Relaxed structures: P42/nmc ZrO2(001) on I-42m Cu2ZnGeS4(001)

2 cells of ZrO2(001) on 1 of Cu2ZnGeS4(001), with [1-10] along [100]; the film is strained by +3.5% and +3.5% in the plane and −1.1% along its normal. The learned potential PET-MAD placed the film on the substrate, for up to three pairs of terminations. DFT then relaxed up to 6 Å on each side of the interface, with the rest of the substrate held and the rest of the film rigid, and the same atoms of each slab alone.

The strained slab of P42/nmc ZrO2(001) alone (28 O and 14 Zr atoms), relaxed in r2SCAN+rVV10:
42
Lattice="5.2623 0 0 0 5.2623 0 0 0 30.72" pbc="T T F"
O 2.66 0.087 6.527
O 0.03 2.717 6.526
Zr 4.03 1.458 7.36
Zr 1.398 4.089 7.361
O 2.513 2.574 8.169
O 5.142 5.204 8.17
O 4.785 2.229 9.245
O 2.152 4.859 9.246
Zr 0.662 0.693 10.092
Zr 3.294 3.323 10.091
O 1.817 2.208 10.976
O 4.447 4.839 10.976
O 4.2 2.437 11.862
O 1.567 5.069 11.863
Zr 2.652 1.35 12.794
Zr 0.02 3.981 12.794
O 3.972 0.038 13.792
O 1.341 2.67 13.792
O 1.342 0.038 14.365
O 3.973 2.669 14.365
Zr 0.02 1.35 15.366
Zr 2.651 3.981 15.366
O 3.97 0.033 16.364
O 1.339 2.664 16.364
O 1.337 0.033 16.936
O 3.969 2.664 16.936
Zr 2.652 1.35 17.936
Zr 0.02 3.981 17.936
O 4.196 0.257 18.86
O 1.565 2.888 18.86
O 1.813 0.487 19.752
O 4.444 3.118 19.752
Zr 0.652 2.001 20.64
Zr 3.283 4.632 20.64
O 4.781 0.456 21.48
O 2.15 3.087 21.48
O 2.504 0.113 22.563
O 5.136 2.744 22.563
Zr 4.028 1.221 23.369
Zr 1.397 3.853 23.369
O 2.66 2.596 24.209
O 0.029 5.227 24.209
